Relaxed structures: amorphous SiO2/HfO2 with an oxide layer of 75% Ga and 25% B

Each slab has the added oxide between SiO2 below and HfO2 above. Learned potentials melted, quenched and relaxed it. DFT then relaxed only its middle, for up to 12 steps.

A slab (B2Ga6Hf24O108Si24), relaxed in r2SCAN:
164
Lattice="10.5 0 0 0 10.5 0 0 0 29" pbc="T T F"
O 4.413 2.258 5.497
O 3.94 5.146 5.547
O 2.058 3.404 5.686
O 4.41 7.723 5.801
O 5.436 10.142 5.889
O 2.868 0.084 5.958
Si 3.628 3.621 6.031
O 1.858 6.798 5.957
O 9.622 7.086 6.005
Si 4.308 0.776 6.246
O 0.536 1.276 6.195
O 7.02 7.79 6.163
Si 3.434 6.524 6.283
O 0.703 9.109 6.376
O 10.113 3.799 6.527
Si 5.616 8.594 6.452
Si 0.883 2.815 6.615
O 7.891 5.193 6.636
Si 0.564 7.515 6.633
Si 1.424 10.497 6.694
Si 8.194 6.815 6.757
O 8.135 2.381 7.348
Si 8.693 3.921 7.3
O 3.928 3.719 7.62
O 4.317 1.161 7.838
O 3.536 6.479 7.893
O 1.507 2.741 8.132
O 5.439 8.671 8.069
O 0.491 7.145 8.23
O 1.609 0.13 8.316
O 8.406 7.182 8.337
O 6.822 0.281 8.366
Si 7.302 1.797 8.632
Si 4.563 2.6 8.575
O 6.127 2.892 8.672
O 8.848 4.271 8.861
Si 1.221 1.483 9.119
Si 6.03 9.64 9.22
Si 4.125 6.89 9.336
Si 9.74 7.282 9.276
O 10.184 1.359 9.602
O 5.597 6.295 9.686
O 4.056 2.873 10.047
O 7.82 1.834 10.144
O 7.168 9.082 10.173
O 3.308 7.706 10.316
O 9.584 8.491 10.335
O 4.972 10.206 10.326
Si 8.922 4.675 10.392
O 9.782 6.039 10.351
O 1.98 1.558 10.54
Si 9.273 1.932 10.809
O 7.399 4.75 10.912
Si 6.345 5.955 11.14
O 9.659 3.461 11.159
Si 8.188 8.425 11.182
Si 3.186 2.34 11.28
O 7.432 7.097 11.637
Si 4.969 0.002 11.949
O 2.708 3.631 12.094
O 9.137 1.1 12.179
O 4.082 1.333 12.17
O 5.201 5.7 12.179
O 6.517 0.273 12.443
O 8.567 9.159 12.632
O 4.318 9.314 12.849
Si 8.034 0.249 12.994
O 0.45 4.266 13.364
Si 2.013 4.149 13.469
O 2.672 5.628 13.912
Ga 4.595 5.717 13.866
O 7.536 3.886 14.098
O 10.176 6.496 14.203
Ga 9.09 7.992 14.205
Si 4.159 8.795 14.383
O 1.729 0.809 14.484
O 8.193 0.445 14.56
O 2.523 3.102 14.611
B 6.29 3.486 14.576
Hf 9.343 4.438 14.627
O 4.809 7.338 14.701
O 7.488 7.583 14.743
O 5.274 4.361 14.782
O 6.074 2.18 14.932
O 2.576 8.569 14.876
B 2.082 1.92 15.161
Hf 1.317 6.855 15.278
O 10.405 8.77 15.281
O 5.154 9.698 15.306
O 10.072 2.809 15.358
Ga 1.338 10.009 15.688
Ga 9.19 1.38 15.872
Hf 6.296 0.719 16.2
O 1.481 5.128 16.322
Hf 6.355 7.941 16.342
O 2.139 1.94 16.54
O 8.978 5.149 16.465
O 10.331 0.305 16.817
O 7.558 9.637 16.753
Ga 2.441 3.716 17.041
O 7.862 1.754 17.092
O 5.588 6.253 17.216
O 0.607 7.287 17.188
Hf 9.386 8.769 17.341
O 2.091 9.974 17.369
O 4.84 1.002 17.519
O 8.02 7.301 17.566
O 5.063 8.736 17.822
Hf 10.421 5.035 17.94
O 3.834 3.764 18.099
Hf 7.206 5.367 18.078
O 0.953 3.305 18.238
Ga 3.748 10.069 18.228
Hf 1.097 1.252 18.406
O 6.412 3.562 18.637
O 8.84 4.166 18.799
O 10.32 9.107 18.982
Hf 8.103 2.285 19.102
Hf 4.812 2.39 19.071
Hf 4.612 7.194 19.083
Hf 1.33 7.803 19.196
O 2.974 1.065 19.372
O 9.876 1.275 19.4
O 2.895 6.258 19.4
O 3.136 8.738 19.4
O 10.424 6.236 19.477
O 6.492 1.16 19.588
O 6.374 6.24 19.618
O 1.229 2.269 21.196
O 4.731 2.267 21.194
O 8.231 2.267 21.194
O 1.23 7.52 21.204
O 4.729 7.518 21.199
O 8.235 7.517 21.202
O 1.232 4.994 21.396
O 4.731 4.993 21.395
O 8.234 4.992 21.394
O 1.232 10.242 21.393
O 4.733 10.241 21.391
O 8.236 10.24 21.394
Hf 2.982 0.857 21.679
Hf 6.485 0.855 21.678
Hf 9.983 0.857 21.681
Hf 2.982 6.108 21.687
Hf 6.483 6.106 21.685
Hf 9.982 6.108 21.688
Hf 1.231 3.52 22.782
Hf 4.731 3.518 22.78
Hf 8.232 3.518 22.78
Hf 1.232 8.773 22.786
Hf 4.733 8.771 22.783
Hf 8.234 8.77 22.785
O 2.984 2.225 23.15
O 6.482 2.226 23.148
O 9.979 2.224 23.153
O 2.981 4.666 23.21
O 6.482 4.666 23.208
O 9.982 4.665 23.21
O 2.988 7.477 23.159
O 6.48 7.478 23.154
O 9.98 7.475 23.162
O 2.982 9.919 23.206
O 6.484 9.918 23.206
O 9.985 9.917 23.209

A slab (B2Ga6Hf24O108Si24), relaxed in r2SCAN:
164
Lattice="10.5 0 0 0 10.5 0 0 0 29" pbc="T T F"
O 0.461 9.756 5.384
O 0.655 1.933 5.49
O 9.621 7.134 5.58
O 3.019 0.403 5.817
O 9.746 4.379 5.883
Si 1.363 0.512 5.994
Si 9.87 8.713 6.078
O 8.379 9.39 6.068
Si 10.28 2.947 6.474
Si 9.252 5.818 6.527
O 5.738 10.232 6.497
O 7.651 5.815 6.933
O 3.642 8.702 6.935
Si 4.124 10.233 6.875
O 8.962 2.128 7.013
O 4.944 6.432 7.011
Si 7.14 9.61 7.125
O 2.16 6.698 7.474
O 0.056 8.493 7.531
O 1.25 0.537 7.61
Si 3.674 7.267 7.646
Si 6.43 6.566 7.725
O 0.745 3.134 7.79
O 6.796 8.162 7.788
O 10.139 5.967 7.884
Si 0.728 7.141 8.126
O 7.773 0.113 8.238
O 4.055 0.388 8.368
Si 8.644 1.46 8.464
Si 0.999 1.764 8.647
O 6.143 5.999 9.247
O 3.961 7.389 9.241
O 10.074 1.255 9.279
O 2.217 2.232 9.518
O 3.853 4.511 9.502
O 8.087 2.588 9.564
O 0.791 7.607 9.668
Si 4.634 5.937 9.893
Si 4.223 0.44 9.99
Si 3.333 3.152 10.268
O 4.48 2.006 10.445
O 5.486 10.078 10.534
O 2.839 10.346 10.599
Si 8.944 2.929 10.915
O 10.422 3.591 10.904
O 1.567 5.754 11.093
Si 0.937 7.236 11.23
O 0.208 10.14 11.304
O 7.947 9.684 11.368
O 4.766 5.779 11.471
O 2.528 3.487 11.637
Si 6.363 9.425 11.747
Si 1.784 9.935 11.747
Si 1.156 4.352 11.768
O 8.937 1.522 11.924
O 6.072 7.869 11.943
O 1.916 8.329 11.96
Si 9.274 10.345 12.013
O 8.067 3.641 12.111
O 10.048 7.214 12.069
Si 5.482 6.542 12.72
O 2.058 0.394 13.015
O 0.698 4.739 13.239
O 5.985 10.131 13.154
Si 8.27 2.496 13.275
O 6.667 5.729 13.437
O 9.355 10.214 13.571
B 2.753 1.349 13.709
O 4.289 6.798 13.774
Ga 9.719 6.917 13.796
O 4.082 1.229 14.008
O 7.039 1.941 14.108
O 2.114 2.48 14.168
O 9.44 2.638 14.331
Si 4.967 10.42 14.379
O 8.162 7.791 14.54
Ga 10.364 4.119 14.702
O 3.938 9.255 14.728
O 9.319 5.586 14.984
O 0.204 8.136 14.98
Ga 7.307 6.112 15.106
Ga 9.141 9.251 15.055
Hf 3.987 7.484 15.57
Ga 7.415 1.222 15.742
O 5.875 0.092 15.759
Si 2.169 2.758 15.778
O 2.012 6.849 15.853
B 1.069 7.841 16.014
O 5.767 6.748 16.055
O 8.857 0.104 16.219
O 0.872 3.753 16.182
O 2.034 1.277 16.368
O 3.258 3.81 16.369
O 7.399 4.799 16.493
O 1.007 8.621 17.149
O 6.981 1.772 17.435
O 3.937 9.055 17.424
Hf 2.206 5.123 17.567
O 3.851 6.396 17.609
Hf 5.859 5.503 17.799
O 0.338 6.026 17.757
O 7.617 6.914 17.808
Hf 2.227 10.382 17.834
O 3.929 1.112 17.896
Hf 8.894 5.281 17.927
Hf 5.559 10.463 17.934
O 0.32 0.636 18.082
Ga 9.166 10.366 18.145
O 7.424 9.77 18.187
O 9.454 3.394 18.493
O 4.737 4.035 18.584
O 1.962 3.56 18.869
O 7.275 4.481 18.99
Hf 0.413 2.252 19.245
Hf 7.489 2.549 19.195
Hf 0.515 7.58 19.174
Hf 3.866 7.788 19.198
O 9.439 8.848 19.202
Hf 3.818 2.517 19.269
Hf 7.412 8.084 19.336
O 2.145 8.915 19.4
O 5.486 9.063 19.449
O 2.218 6.327 19.622
O 5.67 6.569 19.613
O 2.178 1.132 19.709
O 9.019 1.197 19.708
O 5.722 1.399 19.673
O 9.243 6.351 19.737
O 0.422 7.597 21.347
O 3.92 7.596 21.349
O 7.423 7.598 21.348
O 0.42 2.345 21.354
O 3.917 2.346 21.351
O 7.419 2.347 21.351
O 0.417 5.069 21.548
O 3.92 5.069 21.547
O 7.417 5.069 21.546
O 0.419 10.318 21.547
O 3.919 10.319 21.544
O 7.421 10.321 21.545
Hf 2.169 0.933 21.835
Hf 5.67 0.934 21.833
Hf 9.171 0.934 21.837
Hf 2.168 6.183 21.831
Hf 5.669 6.185 21.832
Hf 9.167 6.183 21.834
Hf 0.418 3.597 22.937
Hf 3.919 3.597 22.936
Hf 7.417 3.597 22.936
Hf 0.419 8.845 22.935
Hf 3.919 8.847 22.933
Hf 7.42 8.848 22.933
O 2.169 2.301 23.308
O 5.668 2.301 23.306
O 9.17 2.302 23.308
O 2.168 7.551 23.302
O 5.671 7.553 23.303
O 9.169 7.552 23.305
O 2.169 4.743 23.359
O 5.668 4.743 23.36
O 9.165 4.743 23.362
O 2.17 9.992 23.361
O 5.669 9.993 23.358
O 9.168 9.994 23.363

A slab (B2Ga6Hf24O108Si24), relaxed in r2SCAN:
164
Lattice="10.5 0 0 0 10.5 0 0 0 29" pbc="T T F"
O 3.448 8.718 5.344
O 0.634 7.739 5.499
O 6.03 9.548 5.474
O 8.596 8.468 5.833
O 4.009 0.845 5.941
O 7.993 0.663 6.106
Si 2.166 7.961 6.07
Si 4.506 9.771 6.056
O 9.42 3.087 6.224
Si 7.485 9.611 6.247
O 9.349 5.873 6.316
O 2.666 6.396 6.296
O 3.148 3.468 6.408
Si 9.773 7.464 6.388
O 10.472 0.589 6.49
Si 9.185 1.55 6.784
Si 3.411 1.947 7.003
Si 9.834 4.478 7.029
Si 2.521 4.906 7.004
O 0.948 4.583 7.178
O 1.863 9.152 7.184
Si 1.078 0.036 7.546
O 2.069 1.305 7.661
O 4.611 9.432 7.653
O 7.209 9.273 7.81
O 10.144 7.732 7.965
O 4.399 2.02 8.301
O 8.902 1.745 8.384
O 3.348 5.159 8.362
O 9.188 4.302 8.518
Si 5.838 8.989 8.608
O 0.243 10.16 8.886
O 5.655 7.423 8.996
Si 10.275 8.677 9.3
Si 9.266 2.967 9.457
Si 4.881 1.188 9.65
O 5.743 10.277 9.634
Si 2.944 5.033 9.903
O 6.378 4.964 10.096
O 1.035 8.115 10.126
O 1.48 5.657 10.185
Si 5.561 6.36 10.249
O 0.188 2.871 10.268
O 2.775 3.482 10.322
O 5.722 2.324 10.395
O 9.016 8.698 10.378
O 3.644 0.744 10.618
O 8.156 3.095 10.597
O 4.053 5.913 10.66
Si 6.639 3.544 10.892
Si 1.01 6.852 11.14
Si 1.457 3.142 11.256
O 6.09 7.273 11.431
O 9.981 6.711 11.715
Si 9.228 8.162 11.93
Si 3.079 0.82 12.112
O 1.818 1.806 12.104
O 1.473 4.315 12.371
O 1.912 7.355 12.394
O 6.354 3.683 12.47
O 10.39 9.077 12.656
O 2.543 9.915 12.687
O 7.935 7.969 12.903
Si 6.316 7.584 12.978
Si 1.447 8.769 13.092
O 4.308 1.307 13.195
O 9.447 4.626 13.267
O 5.312 8.699 13.519
Ga 5.303 2.882 13.676
O 8.793 2.341 13.811
O 5.871 6.248 13.82
O 6.96 0.343 13.916
Ga 2.162 4.345 14.02
B 9.019 3.651 14.088
O 4.165 4.435 14.056
Ga 5.255 10.33 14.227
B 5.239 5.318 14.575
Ga 9.828 5.841 14.579
Si 7.773 1.446 14.725
O 1.533 8.614 14.678
O 1.216 5.764 14.833
O 1.492 2.991 14.989
O 6.549 2.543 15.125
O 8.83 4.17 15.403
O 9.214 7.225 15.533
O 5.675 4.988 15.799
Ga 2.586 9.615 15.763
O 4.245 10.472 15.757
O 8.569 0.849 16.009
O 1.508 0.548 16.096
Si 1.822 2.123 16.279
Ga 1.845 6.569 16.34
O 3.045 7.947 16.592
O 3.365 2.451 16.74
Hf 7.288 4.083 16.669
O 2.541 5.342 17.528
Hf 9.184 7.53 17.457
O 0.733 2.411 17.554
O 7.842 5.833 17.57
O 0.431 6.655 17.606
Hf 9.5 1.067 17.737
O 5.767 2.917 17.828
Hf 4.305 0.909 17.942
O 8.371 2.779 17.873
O 10.131 9.484 17.885
O 5.493 9.567 17.926
O 5.042 6.137 18.189
Hf 4.037 4.184 18.323
Hf 4.165 7.998 18.317
O 2.898 10.032 18.404
O 7.803 7.959 18.983
O 3.276 2.206 19.121
O 8.056 0.654 19.169
Hf 1.35 5.997 19.401
Hf 6.732 6.065 19.406
O 2.544 7.719 19.43
Hf 1.126 9.404 19.363
Hf 6.982 2.673 19.483
Hf 1.413 2.772 19.526
Hf 6.752 9.63 19.494
O 0.375 0.875 19.759
O 5.484 0.886 19.791
O 7.783 4.431 19.789
O 2.667 4.472 19.796
O 5.337 4.298 19.93
O 0.16 4.365 19.871
O 0.068 7.76 19.941
O 5.422 7.94 19.983
O 1.295 2.614 21.562
O 6.545 2.604 21.563
O 1.298 6.102 21.557
O 6.547 6.106 21.56
O 1.297 9.605 21.561
O 6.548 9.6 21.562
O 9.271 6.106 21.75
O 4.02 2.603 21.756
O 9.268 2.608 21.753
O 4.022 6.103 21.753
O 4.022 9.603 21.753
O 9.273 9.609 21.755
Hf 5.136 0.853 22.046
Hf 10.386 0.859 22.046
Hf 5.137 4.355 22.045
Hf 10.389 4.357 22.043
Hf 5.14 7.853 22.046
Hf 10.389 7.855 22.041
Hf 2.552 2.605 23.144
Hf 7.802 2.606 23.146
Hf 2.553 6.103 23.141
Hf 7.805 6.104 23.143
Hf 2.553 9.602 23.143
Hf 7.803 9.603 23.144
O 1.259 0.861 23.515
O 6.509 0.854 23.516
O 1.26 4.361 23.518
O 6.511 4.358 23.516
O 1.261 7.854 23.512
O 6.512 7.855 23.519
O 3.699 0.852 23.568
O 8.95 0.857 23.571
O 3.702 4.354 23.569
O 8.953 4.356 23.569
O 3.702 7.853 23.569
O 8.953 7.854 23.565

A slab (B2Ga6Hf24O108Si24), relaxed in r2SCAN:
164
Lattice="10.5 0 0 0 10.5 0 0 0 28" pbc="T T F"
O 6.463 9.793 5.015
O 0.962 0.732 5.068
O 8.982 10.395 5.076
O 3.79 0.089 5.296
O 9.45 2.54 5.316
O 8.366 7.775 5.253
O 7.145 3.904 5.396
O 9.337 5.275 5.626
Si 7.912 9.303 5.594
Si 9.97 1.032 5.676
O 4.889 5.607 5.699
O 4.597 8.189 5.743
Si 2.286 0.317 5.932
O 4.737 3.018 5.939
Si 5.062 9.721 5.853
Si 8.681 3.822 5.963
Si 5.747 4.28 6.13
Si 9.066 6.73 6.307
Si 4.341 6.861 6.604
O 0.046 7.358 6.638
O 1.889 9.407 6.644
O 2.49 1.681 6.806
O 2.732 6.909 6.949
Si 3.699 2.698 7.128
Si 1.471 7.931 7.201
O 7.829 9.237 7.228
O 9.979 0.842 7.292
O 5.452 10.163 7.392
O 8.748 3.639 7.583
O 8.011 6.479 7.567
O 3.157 4.156 7.669
O 6.177 4.528 7.681
O 5.326 6.929 7.913
O 4.516 2.015 8.347
O 0.675 4.201 8.307
Si 6.609 5.971 8.288
Si 6.807 9.943 8.282
O 7.66 0.759 8.756
Si 9.313 0.823 8.783
O 1.339 8.297 8.796
Si 9.678 3.763 8.87
Si 2.165 4.071 8.958
O 9.729 2.248 9.502
O 6.825 8.878 9.482
O 9.876 9.987 9.526
O 2.624 2.728 9.849
O 8.98 4.876 9.834
Si 4.169 2.072 9.904
O 6.495 6.296 9.883
Si 0.24 8.663 9.937
O 2.314 5.322 9.956
O 9.976 7.242 10.055
O 4.5 0.601 10.531
O 5.137 3.121 10.672
Si 6.707 7.771 10.659
Si 9.161 6.14 10.912
O 0.801 9.002 11.433
Si 2.711 5.497 11.503
O 7.978 7.17 11.508
O 5.705 8.703 11.616
O 4.331 5.434 11.675
Si 4.705 10.031 11.772
O 3.265 9.37 11.898
Si 5.2 4.091 11.956
O 2.225 6.923 11.986
O 9.887 5.331 12.108
Si 2.024 8.476 12.346
O 2.017 4.321 12.431
O 6.677 4.26 12.543
O 10.094 1.787 12.566
Hf 0.012 3.684 13.033
O 5.07 0.406 13.103
O 4.328 3.402 13.169
B 10.233 1.118 13.764
O 2.011 8.545 13.97
Ga 4.613 1.836 14.097
O 9.636 10.43 14.057
Ga 2.85 4.263 14.237
O 6.936 7.874 14.184
O 8.897 3.754 14.324
Ga 7.069 3.877 14.274
O 0.52 1.878 14.645
O 0.982 4.475 14.718
O 3.461 5.901 14.771
B 6.305 8.909 14.815
O 9.045 6.444 14.938
O 3.145 2.528 15.116
O 6.054 2.51 15.13
O 4.982 8.928 15.136
Si 7.518 6.747 15.209
O 6.6 5.383 15.326
Hf 3.262 7.722 15.275
Ga 9.877 4.936 15.486
O 7.061 9.841 15.532
Ga 8.932 9.842 15.587
Ga 1.633 1.96 16.088
O 7.132 7.328 16.722
O 9.519 8.362 16.703
O 1.874 0.294 16.846
O 1.98 7.932 16.806
O 9.648 0.407 16.959
O 4.461 0.631 16.964
O 9.778 4.24 17.082
O 4.382 4.251 17.098
Hf 5.519 2.47 17.151
O 4.55 7.544 17.183
Hf 5.746 9.55 17.34
Hf 5.816 5.749 17.483
Hf 0.645 9.366 17.466
O 6.881 3.835 17.682
O 6.814 1.031 17.76
O 2.079 2.581 17.846
Hf 3.139 0.62 18.54
O 2.036 5.84 18.531
Hf 8.52 7.609 18.488
Hf 8.533 0.597 18.62
Hf 3.061 4.19 18.628
Hf 8.65 4.307 18.62
Hf 3.06 7.518 18.627
O 7.287 9.243 18.583
O 7.257 6.008 18.816
O 4.405 2.354 19.041
O 2 9.356 18.97
O 4.525 9.524 18.998
O 9.354 2.394 19.105
O 4.522 5.871 19.118
O 9.731 6.047 19.105
O 9.803 9.37 19.099
O 3.286 0.662 20.741
O 8.539 0.668 20.727
O 3.287 4.152 20.748
O 8.539 4.164 20.727
O 3.289 7.65 20.74
O 8.541 7.662 20.724
O 0.564 0.664 20.936
O 5.81 0.664 20.924
O 0.565 4.162 20.939
O 5.812 4.162 20.93
O 0.567 7.665 20.931
O 5.813 7.66 20.921
Hf 4.692 2.412 21.226
Hf 9.948 2.414 21.219
Hf 4.694 5.91 21.226
Hf 9.95 5.914 21.215
Hf 4.696 9.41 21.218
Hf 9.951 9.414 21.216
Hf 2.032 0.66 22.328
Hf 7.28 0.665 22.309
Hf 2.03 4.159 22.332
Hf 7.284 4.165 22.312
Hf 2.031 7.659 22.325
Hf 7.283 7.664 22.307
O 3.323 2.404 22.705
O 6.131 2.414 22.746
O 8.57 2.418 22.684
O 3.322 5.909 22.7
O 6.132 5.917 22.746
O 8.571 5.918 22.679
O 3.323 9.405 22.689
O 6.132 9.414 22.739
O 8.57 9.415 22.677
O 0.88 2.411 22.756
O 0.879 5.914 22.752
O 0.88 9.412 22.753

A slab (B2Ga6Hf24O108Si24), relaxed in r2SCAN:
164
Lattice="10.5 0 0 0 10.5 0 0 0 29" pbc="T T F"
O 3.967 4.629 5.296
O 3.258 1.998 5.532
O 1.226 3.705 5.588
O 4.621 7.228 5.629
Si 2.859 3.557 5.891
O 6.643 5.344 5.959
Si 5.016 5.669 6.043
O 9.304 4.615 6.34
O 6.356 9.007 6.294
O 3.869 9.921 6.348
O 9.648 1.973 6.36
O 8.404 7.239 6.397
O 8.76 9.915 6.521
Si 10.417 3.417 6.57
Si 4.815 8.59 6.563
Si 8.084 5.656 6.724
Si 3.644 0.997 6.778
Si 7.81 8.662 6.926
Si 8.967 0.831 7.309
O 5.014 1.647 7.367
O 2.965 3.715 7.503
O 4.716 5.544 7.621
O 2.458 1.23 7.921
O 7.546 1.38 7.867
O 0.539 3.223 8.089
O 4.599 8.04 8.093
O 2.336 6.853 8.277
O 8.011 5.58 8.353
Si 6.07 1.26 8.514
Si 2.073 2.758 8.455
Si 3.93 6.607 8.519
O 9.85 0.458 8.603
O 7.625 8.585 8.559
O 5.637 10.237 8.883
O 10.43 6.488 9.077
O 0.984 8.976 9.168
Si 1.233 7.392 9.34
Si 9.062 5.759 9.542
Si 6.58 9.162 9.65
O 5.964 2.167 9.821
O 2.594 3.172 9.923
Si 0.153 10.226 9.857
O 4.08 6.119 10.043
O 9.404 4.325 10.211
O 5.772 8.074 10.518
O 0.936 0.988 10.574
O 8.216 6.58 10.618
O 7.362 10.049 10.767
O 1.798 7.177 10.854
O 10.03 9.538 11.216
Si 3.138 6.418 11.335
Si 6.043 2.487 11.394
Si 3.097 3.487 11.434
O 7.413 3.28 11.648
O 4.675 3.278 11.712
Si 8.931 3.825 11.677
O 2.742 4.984 11.936
Si 0.814 1.74 12.03
O 10.025 2.735 12.107
Si 5.552 7.756 12.101
Si 8.093 6.479 12.226
O 2.207 2.507 12.34
Si 6.953 10.311 12.319
O 6.102 1.187 12.379
O 4.008 7.335 12.35
O 6.505 6.535 12.587
O 8.848 5.113 12.687
O 8.739 7.841 12.667
Si 9.536 9.229 12.753
O 5.95 9.138 12.874
O 8.355 10.331 13.117
O 0.673 0.805 13.315
O 10.49 8.918 14.022
O 8.378 7.167 15.186
O 2.869 10.369 15.232
Hf 0.685 1.058 15.265
O 0.391 5.987 15.4
O 9.329 1.036 15.476
Hf 10.207 7.792 15.685
O 2.258 8 15.799
B 2.112 9.348 15.788
O 6.469 9.979 15.755
Ga 10.347 4.384 15.912
O 5.117 7.349 15.86
Hf 4.7 0.429 15.988
O 1.14 2.913 16.038
O 5.061 2.294 16.104
O 8.73 3.666 16.181
Hf 6.926 7.898 16.208
Ga 8.031 0.286 16.402
O 0.919 9.788 16.358
Ga 3.533 6.785 16.485
O 3.564 4.965 16.691
O 8.707 9.078 16.869
Hf 4.795 3.721 17.527
O 4.169 -0.001 17.755
O 7.465 1.38 17.781
O 10.421 4.554 17.896
O 7.374 6.846 17.882
O 10.486 7.487 18.023
O 10.368 1.914 18.127
Hf 8.563 3.245 18.079
O 6.71 4.101 18.099
O 3.353 2.494 18.219
Hf 1.474 3.195 18.237
O 3.147 7.272 18.255
Ga 1.632 8.282 18.621
Ga 8.571 8.35 18.627
O 6.67 9.178 18.674
O 1.661 10.009 19.21
O 4.793 5.057 19.29
Hf 3.57 0.803 19.502
O 1.761 4.768 19.506
Hf 6.823 5.726 19.456
Hf 10.373 5.883 19.51
O 8.913 9.928 19.544
Hf 6.962 0.611 19.61
O 8.645 4.704 19.622
B 5.667 8.769 19.551
Hf 10.457 0.648 19.651
Ga 3.217 5.948 19.694
O 5.305 1.875 19.945
O 1.678 1.956 20.011
O 5.503 7.479 19.971
O 8.602 1.925 20.058
O 1.536 7.208 20.138
O 8.706 7.184 20.065
O 5.035 9.837 20.114
O 3.432 0.804 21.692
O 6.929 0.806 21.69
O 10.427 0.804 21.687
O 3.431 6.054 21.69
O 6.925 6.055 21.692
O 10.43 6.053 21.687
O 3.433 3.331 21.883
O 6.926 3.332 21.884
O 10.431 3.329 21.882
O 3.432 8.581 21.883
O 6.928 8.582 21.882
O 10.43 8.581 21.882
Hf 1.682 2.215 22.17
Hf 5.179 2.214 22.174
Hf 8.678 2.215 22.172
Hf 1.68 7.466 22.169
Hf 5.18 7.464 22.173
Hf 8.679 7.466 22.171
Hf 3.432 4.801 23.274
Hf 6.929 4.8 23.276
Hf 10.431 4.801 23.271
Hf 3.432 10.05 23.274
Hf 6.93 10.051 23.274
Hf 10.431 10.053 23.271
O 1.676 0.846 23.644
O 5.184 0.845 23.65
O 8.682 0.845 23.646
O 1.677 6.095 23.64
O 5.18 6.094 23.648
O 8.681 6.092 23.641
O 1.683 3.653 23.697
O 5.178 3.65 23.705
O 8.679 3.651 23.698
O 1.682 8.905 23.695
O 5.181 8.902 23.701
O 8.679 8.903 23.697

A slab (B2Ga6Hf24O108Si24), relaxed in r2SCAN:
164
Lattice="10.5 0 0 0 10.5 0 0 0 29" pbc="T T F"
O 2.502 4.258 5.272
O 5.231 5.897 5.494
O 10.445 3.09 5.69
Si 3.899 4.96 5.921
O 7.493 2.953 6.116
O 4.702 3.563 6.249
O 7.966 6.501 6.151
Si 1.437 3.488 6.285
Si 9.06 3.06 6.631
Si 6.396 6.218 6.638
O 0.376 6.528 6.663
O 2.119 2.193 6.949
O 3.147 6.063 6.894
Si 6.14 3.351 6.998
Si 9.309 6.097 7.034
O 9.16 4.525 7.275
O 5.918 7.503 7.494
O 1.319 4.409 7.645
O 6.425 4.864 7.575
Si 1.668 5.991 7.584
O 9.197 1.808 7.664
O 5.834 2.175 8.068
O 5.696 10.062 8.232
O 3.481 0.656 8.314
Si 2.323 1.757 8.501
O 9.209 6.753 8.482
Si 5.029 0.92 8.732
Si 6.169 8.598 8.653
O 7.749 8.847 8.845
O 0.892 1.212 9.023
Si 9.854 1.72 9.146
O 1.892 6.64 9.064
O 2.972 2.772 9.617
Si 8.812 7.864 9.564
O 9.816 3.21 9.843
O 5.622 7.936 10.04
O 9.017 0.751 10.118
O 10.19 8.547 10.089
O 5.042 1.31 10.31
Si 2.016 6.01 10.527
O 3.581 5.777 10.706
O 1.252 4.638 10.772
O 8.016 7.162 10.836
Si 3.86 2.27 10.903
Si 10.382 3.886 11.198
Si 6.427 7.152 11.222
Si 0.571 8.481 11.448
O 5.939 5.653 11.579
O 1.436 7.111 11.559
Ga 8.249 1.048 11.718
O 4.455 3.504 11.74
O 1.626 9.674 11.694
O 2.96 1.377 11.894
Si 4.441 5.108 11.882
O 9.492 5.008 11.961
O 4.348 9.659 12.148
O 6.964 10.345 12.093
O 0.334 2.706 12.229
O 7.789 2.719 12.17
Si 2.916 10.361 12.425
O 6.214 7.921 12.624
O 9.953 8.287 12.623
Si 5.834 9.486 12.795
O 9.599 0.614 13.183
O 3.739 5.56 13.282
Hf 9.41 6.387 13.368
Si 10.453 1.98 13.62
Ga 7.903 3.321 13.831
O 2.755 10.334 14.018
O 7.627 5.208 14.13
O 0.6 5.925 14.209
Ga 9.566 9.475 14.213
O 5.839 9.766 14.428
O 9.603 3.044 14.552
O 8.543 7.8 14.587
O 1.119 1.672 14.663
Hf 2.456 5.934 14.718
O 3.058 7.995 14.947
O 0.63 8.937 14.904
O 4.345 2.091 14.959
Ga 5.744 0.987 15.095
O 7.192 2.159 15.083
Si 2.115 9.391 15.149
Si 6.656 5.579 15.423
O 6.012 7.119 15.424
O 2.729 4.037 15.513
O 5.359 4.577 15.453
O 8.518 10.139 15.661
Si 4.233 3.418 15.83
Ga 7.441 8.579 15.8
Ga 4.43 7.655 16.216
Hf 0.95 2.912 16.268
O 2.237 9.975 16.648
O 3.188 6.314 16.676
O 6.234 0.533 16.798
Hf 8.171 1.398 16.823
O 7.51 5.394 16.75
O 0.087 4.596 16.867
O 10.04 1.93 17.387
O 4.506 3.185 17.43
O 7.227 8.243 17.603
O 4.466 8.806 17.579
O 2.059 2.389 17.789
O 7.621 3.092 17.806
B 3.448 5.933 18.009
Hf 9.089 4.616 18.126
Hf 6.052 4.336 18.332
O 4.757 5.889 18.314
Hf 6.041 9.853 18.416
Hf 2.817 9.832 18.511
O 7.977 0.151 18.58
O 2.386 5.748 18.813
O 9.716 6.517 18.9
O 4.504 0.471 18.982
O 7.412 5.466 19.287
Hf 0.609 2.126 19.414
Hf 3.701 2.333 19.356
B 9.008 10.229 19.419
Hf 7.691 7.408 19.461
O 1.916 8.4 19.565
O 2.184 0.773 19.691
O 9.762 3.673 19.741
Hf 0.97 6.686 19.743
O 9.944 0.581 19.751
O 5.441 3.365 19.886
O 9.076 8.908 19.878
O 6.116 8.604 19.964
O 2.206 3.41 20.071
O 0.563 2.161 21.619
O 4.061 2.161 21.62
O 7.563 2.163 21.619
O 0.564 7.411 21.621
O 4.062 7.411 21.622
O 7.566 7.412 21.621
O 0.569 4.688 21.816
O 4.067 4.687 21.816
O 7.568 4.69 21.813
O 0.567 9.937 21.815
O 4.066 9.937 21.816
O 7.567 9.938 21.813
Hf 2.317 3.573 22.105
Hf 5.817 3.574 22.103
Hf 9.317 3.575 22.103
Hf 2.316 8.823 22.107
Hf 5.816 8.825 22.105
Hf 9.316 8.824 22.106
Hf 0.567 0.91 23.203
Hf 4.067 0.91 23.204
Hf 7.568 0.91 23.202
Hf 0.569 6.159 23.206
Hf 4.069 6.158 23.206
Hf 7.569 6.159 23.205
O 2.313 2.203 23.578
O 5.814 2.204 23.574
O 9.314 2.204 23.575
O 2.32 5.011 23.631
O 5.82 5.012 23.629
O 9.318 5.013 23.629
O 2.314 7.453 23.581
O 5.815 7.454 23.577
O 9.317 7.454 23.579
O 2.318 10.261 23.63
O 5.819 10.263 23.628
O 9.317 10.262 23.629
